Relaxed surfaces of RuSO4 (Cmcm)

Miller indices refer to the conventional cell with roughly a = 5.2 Å, b = 8.1 Å, c = 6.5 Å. A slab's termination, or an adsorbate's site, needn't be the most stable one. Unless it was free, the lattice is the bulk crystal's, which may come from another functional.

A (201) slab (64 O, 16 Ru and 16 S atoms), relaxed in r2SCAN:
96
Lattice="8.0788 0 0 -0.0308 13.9751 0 0 0 24.0349" pbc="T T F"
O 1.104 6.394 6.936
S 1.704 5.188 7.444
O 5.684 13.529 7.408
S 5.226 12.091 7.53
O 2.098 12.255 7.63
O 6.55 11.353 7.748
O 3.29 2.403 7.89
Ru 7.58 0.176 8.024
O 5.79 5.776 7.994
Ru 0.32 12.228 7.965
O 3.029 5.384 8.118
O 7.966 9.247 8.12
O 1.132 1.446 8.415
Ru 4.377 6.892 8.426
O 5.66 8.515 8.451
S 2.534 1.668 8.846
S 7.029 8.671 9.025
O 4.52 11.823 8.978
O 3.192 0.401 9.247
O 6.309 1.309 9.185
O 0.425 4.786 9.161
O 2.656 8.118 9.189
Ru 6.741 5.496 9.541
Ru 2.533 12.429 9.479
O 7.539 7.384 9.563
O 1.999 10.403 9.656
O 5.915 3.59 9.772
S 6.457 2.314 10.241
O 2.485 2.53 10.181
S 2.637 9.192 10.181
O 6.847 9.601 10.271
O 4.755 6.303 10.35
O 0.999 13.29 10.631
O 7.85 2.377 10.691
O 3.997 9.409 10.694
Ru 1.086 3.946 10.751
Ru 5.303 10.998 10.767
O 6.749 12.556 10.793
O 2.484 5.559 10.864
O 5.613 1.824 11.414
S 3.839 5.666 11.378
O 1.765 8.742 11.385
O 3.722 12.33 11.355
O 7.734 5.272 11.511
S 8.044 12.637 11.481
O 4.448 4.422 11.812
O 0.509 11.36 11.927
Ru 3.691 2.474 11.974
O 3.042 0.552 12.108
Ru 7.939 9.438 12.061
O 7.182 7.49 12.223
O 3.896 6.64 12.524
O 6.017 10.089 12.62
S 3.555 13.25 12.554
O 1.786 3.17 12.65
S 7.791 6.246 12.657
O 7.878 13.557 12.68
O 1.067 6.354 13.171
O 4.85 13.331 13.242
Ru 6.327 0.914 13.268
O 7.633 2.504 13.341
Ru 2.465 7.966 13.284
O 3.78 9.536 13.344
O 2.522 12.598 13.404
O 6.875 5.609 13.685
O 4.783 2.312 13.764
S 5.173 9.599 13.794
S 0.914 2.72 13.854
O 1.066 9.383 13.854
O 5.715 8.322 14.263
O 1.552 1.51 14.379
O 4.091 4.529 14.472
Ru 4.889 6.416 14.493
Ru 0.988 13.458 14.556
O 0.895 3.794 14.846
O 0.36 11.511 14.788
O 3.126 7.126 14.874
O 5.321 10.603 14.85
S 4.601 3.241 15.01
O 7.11 0.089 15.057
S 1.017 10.244 15.188
O 5.97 3.398 15.584
Ru 7.253 5.021 15.609
O 2.42 10.466 15.62
O 3.664 2.665 15.915
O 0.522 6.529 15.917
O 5.84 6.136 16.041
Ru 4.05 11.736 16.011
O 0.261 9.51 16.145
Ru 3.201 13.659 16.07
O 5.08 0.559 16.287
O 1.423 13.632 16.405
S 6.373 13.797 16.505
S 1.847 6.724 16.591
O 5.915 12.358 16.627
O 2.448 5.518 17.099

A (201) slab with CO added as an adsorbate (1 C, 65 O, 16 Ru and 16 S atoms), relaxed in r2SCAN with the first 63 atoms held:
98
Lattice="8.0788 0 0 -0.0308 13.9751 0 0 0 24.0349" pbc="T T F"
O 1.104 6.394 5.686
S 1.704 5.188 6.194
O 5.684 13.529 6.158
S 5.226 12.091 6.28
O 2.098 12.255 6.38
O 6.55 11.353 6.498
O 3.29 2.403 6.64
O 5.79 5.776 6.744
Ru 0.32 12.228 6.715
Ru 7.58 0.176 6.774
O 3.029 5.384 6.868
O 7.966 9.247 6.87
O 1.132 1.446 7.165
Ru 4.377 6.892 7.176
O 5.66 8.515 7.201
S 2.534 1.668 7.596
O 4.52 11.823 7.728
S 7.029 8.671 7.775
O 6.309 1.309 7.935
O 0.425 4.786 7.911
O 2.656 8.118 7.939
O 3.192 0.401 7.997
Ru 2.533 12.429 8.229
Ru 6.741 5.496 8.291
O 7.539 7.384 8.313
O 1.999 10.403 8.406
O 5.915 3.59 8.522
O 2.485 2.53 8.931
S 2.637 9.192 8.931
S 6.457 2.314 8.991
O 6.847 9.601 9.021
O 4.755 6.303 9.1
O 7.85 2.377 9.441
O 3.997 9.409 9.444
O 0.999 13.29 9.381
Ru 1.086 3.946 9.501
Ru 5.303 10.998 9.517
O 6.749 12.556 9.543
O 2.484 5.559 9.614
S 3.839 5.666 10.128
O 1.765 8.742 10.135
O 3.722 12.33 10.105
O 5.613 1.824 10.164
S 8.044 12.637 10.231
O 7.734 5.272 10.261
O 4.448 4.422 10.562
Ru 3.691 2.474 10.724
O 0.509 11.36 10.677
Ru 7.939 9.438 10.811
O 3.042 0.552 10.858
O 7.182 7.49 10.973
O 3.896 6.64 11.274
S 3.555 13.25 11.304
O 1.786 3.17 11.4
S 7.791 6.246 11.407
O 6.017 10.089 11.37
O 7.878 13.557 11.43
O 1.067 6.354 11.921
Ru 6.327 0.914 12.018
Ru 2.465 7.966 12.034
O 4.85 13.331 11.992
O 7.633 2.504 12.091
O 3.78 9.536 12.094
O 2.521 12.599 12.154
O 6.883 5.629 12.439
O 4.779 2.296 12.502
S 5.173 9.602 12.545
S 0.913 2.723 12.607
O 1.067 9.38 12.604
O 5.724 8.333 13.017
O 1.548 1.511 13.133
O 4.129 4.533 13.219
Ru 4.94 6.407 13.212
Ru 0.985 13.46 13.305
O 0.36 11.511 13.532
O 0.905 3.805 13.587
O 3.155 7.09 13.595
O 5.317 10.612 13.597
O 7.107 0.09 13.806
S 4.617 3.235 13.755
S 1.016 10.246 13.938
O 5.985 3.344 14.308
O 2.418 10.468 14.37
Ru 7.282 4.984 14.497
O 3.654 2.672 14.642
O 0.532 6.554 14.644
O 5.831 6.179 14.798
Ru 4.049 11.739 14.763
Ru 3.196 13.661 14.82
O 0.258 9.514 14.894
O 5.074 0.561 15.033
O 1.419 13.631 15.154
S 1.85 6.751 15.33
S 6.368 13.802 15.255
O 5.911 12.363 15.379
O 2.398 5.556 15.913
C 7.504 4.541 16.25
O 7.627 4.269 17.355

A (201) slab with CO added as an adsorbate (1 C, 65 O, 16 Ru and 16 S atoms), relaxed in r2SCAN with the first 63 atoms held:
98
Lattice="8.0788 0 0 -0.0308 13.9751 0 0 0 24.0349" pbc="T T F"
O 1.104 6.394 5.686
S 1.704 5.188 6.194
O 5.684 13.529 6.158
S 5.226 12.091 6.28
O 2.098 12.255 6.38
O 6.55 11.353 6.498
O 3.29 2.403 6.64
O 5.79 5.776 6.744
Ru 0.32 12.228 6.715
Ru 7.58 0.176 6.774
O 3.029 5.384 6.868
O 7.966 9.247 6.87
O 1.132 1.446 7.165
Ru 4.377 6.892 7.176
O 5.66 8.515 7.201
S 2.534 1.668 7.596
O 4.52 11.823 7.728
S 7.029 8.671 7.775
O 6.309 1.309 7.935
O 0.425 4.786 7.911
O 2.656 8.118 7.939
O 3.192 0.401 7.997
Ru 2.533 12.429 8.229
Ru 6.741 5.496 8.291
O 7.539 7.384 8.313
O 1.999 10.403 8.406
O 5.915 3.59 8.522
O 2.485 2.53 8.931
S 2.637 9.192 8.931
S 6.457 2.314 8.991
O 6.847 9.601 9.021
O 4.755 6.303 9.1
O 7.85 2.377 9.441
O 3.997 9.409 9.444
O 0.999 13.29 9.381
Ru 1.086 3.946 9.501
Ru 5.303 10.998 9.517
O 6.749 12.556 9.543
O 2.484 5.559 9.614
S 3.839 5.666 10.128
O 1.765 8.742 10.135
O 3.722 12.33 10.105
O 5.613 1.824 10.164
S 8.044 12.637 10.231
O 7.734 5.272 10.261
O 4.448 4.422 10.562
Ru 3.691 2.474 10.724
O 0.509 11.36 10.677
Ru 7.939 9.438 10.811
O 3.042 0.552 10.858
O 7.182 7.49 10.973
O 3.896 6.64 11.274
S 3.555 13.25 11.304
O 1.786 3.17 11.4
S 7.791 6.246 11.407
O 6.017 10.089 11.37
O 7.878 13.557 11.43
O 1.067 6.354 11.921
Ru 6.327 0.914 12.018
Ru 2.465 7.966 12.034
O 4.85 13.331 11.992
O 7.633 2.504 12.091
O 3.78 9.536 12.094
O 2.537 12.6 12.172
O 6.872 5.607 12.433
O 4.813 2.333 12.486
S 0.912 2.727 12.597
O 1.063 9.384 12.614
S 5.168 9.624 12.557
O 1.557 1.513 13.106
O 5.699 8.357 13.065
O 4.041 4.499 13.294
Ru 4.875 6.412 13.251
Ru 1.01 13.479 13.31
O 0.894 3.791 13.598
O 3.111 7.099 13.613
O 5.301 10.68 13.557
O 0.393 11.532 13.551
O 7.124 0.09 13.819
S 4.582 3.202 13.758
S 1.062 10.262 13.936
O 2.485 10.482 14.281
O 5.925 3.373 14.375
Ru 7.233 5.001 14.361
O 3.635 2.523 14.599
O 0.495 6.516 14.671
O 5.843 6.15 14.788
Ru 3.239 13.91 14.796
O 0.339 9.544 14.93
Ru 4.079 11.711 14.914
O 1.492 13.763 15.117
O 5.17 0.592 15.167
S 1.821 6.698 15.344
S 6.443 13.783 15.287
O 5.959 12.347 15.39
O 2.411 5.487 15.852
C 3.401 12.026 16.578
O 3.012 12.08 17.659

A (201) slab with H2O added as an adsorbate (2 H, 65 O, 16 Ru and 16 S atoms), relaxed in r2SCAN with the first 63 atoms held:
99
Lattice="8.0788 0 0 -0.0308 13.9751 0 0 0 24.0349" pbc="T T F"
O 1.104 6.394 5.686
S 1.704 5.188 6.194
O 5.684 13.529 6.158
S 5.226 12.091 6.28
O 2.098 12.255 6.38
O 6.55 11.353 6.498
O 3.29 2.403 6.64
O 5.79 5.776 6.744
Ru 0.32 12.228 6.715
Ru 7.58 0.176 6.774
O 3.029 5.384 6.868
O 7.966 9.247 6.87
O 1.132 1.446 7.165
Ru 4.377 6.892 7.176
O 5.66 8.515 7.201
S 2.534 1.668 7.596
O 4.52 11.823 7.728
S 7.029 8.671 7.775
O 6.309 1.309 7.935
O 0.425 4.786 7.911
O 2.656 8.118 7.939
O 3.192 0.401 7.997
Ru 2.533 12.429 8.229
Ru 6.741 5.496 8.291
O 7.539 7.384 8.313
O 1.999 10.403 8.406
O 5.915 3.59 8.522
O 2.485 2.53 8.931
S 2.637 9.192 8.931
S 6.457 2.314 8.991
O 6.847 9.601 9.021
O 4.755 6.303 9.1
O 7.85 2.377 9.441
O 3.997 9.409 9.444
O 0.999 13.29 9.381
Ru 1.086 3.946 9.501
Ru 5.303 10.998 9.517
O 6.749 12.556 9.543
O 2.484 5.559 9.614
S 3.839 5.666 10.128
O 1.765 8.742 10.135
O 3.722 12.33 10.105
O 5.613 1.824 10.164
S 8.044 12.637 10.231
O 7.734 5.272 10.261
O 4.448 4.422 10.562
Ru 3.691 2.474 10.724
O 0.509 11.36 10.677
Ru 7.939 9.438 10.811
O 3.042 0.552 10.858
O 7.182 7.49 10.973
O 3.896 6.64 11.274
S 3.555 13.25 11.304
O 1.786 3.17 11.4
S 7.791 6.246 11.407
O 6.017 10.089 11.37
O 7.878 13.557 11.43
O 1.067 6.354 11.921
Ru 6.327 0.914 12.018
Ru 2.465 7.966 12.034
O 4.85 13.331 11.992
O 7.633 2.504 12.091
O 3.78 9.536 12.094
O 2.521 12.597 12.154
O 6.859 5.62 12.417
O 4.789 2.304 12.525
S 5.173 9.594 12.544
S 0.917 2.715 12.598
O 1.062 9.381 12.606
O 5.717 8.322 13.011
O 1.555 1.507 13.127
O 4.116 4.518 13.24
Ru 4.917 6.396 13.242
Ru 0.991 13.457 13.304
O 0.361 11.513 13.536
O 0.913 3.787 13.599
O 3.139 7.094 13.639
O 5.323 10.599 13.602
O 7.112 0.089 13.812
S 4.627 3.232 13.776
S 1.014 10.244 13.938
O 5.994 3.381 14.35
Ru 7.31 5.018 14.356
O 2.417 10.462 14.371
O 0.549 6.589 14.579
O 3.684 2.663 14.684
O 5.928 6.184 14.765
Ru 4.05 11.724 14.757
Ru 3.207 13.649 14.816
O 0.256 9.517 14.899
O 5.083 0.55 15.047
O 1.428 13.64 15.156
S 1.857 6.765 15.282
S 6.378 13.784 15.253
O 5.921 12.347 15.372
O 2.329 5.526 15.881
H 0.71 4.444 16.34
O 7.813 4.404 16.297
H 7.549 3.487 16.443
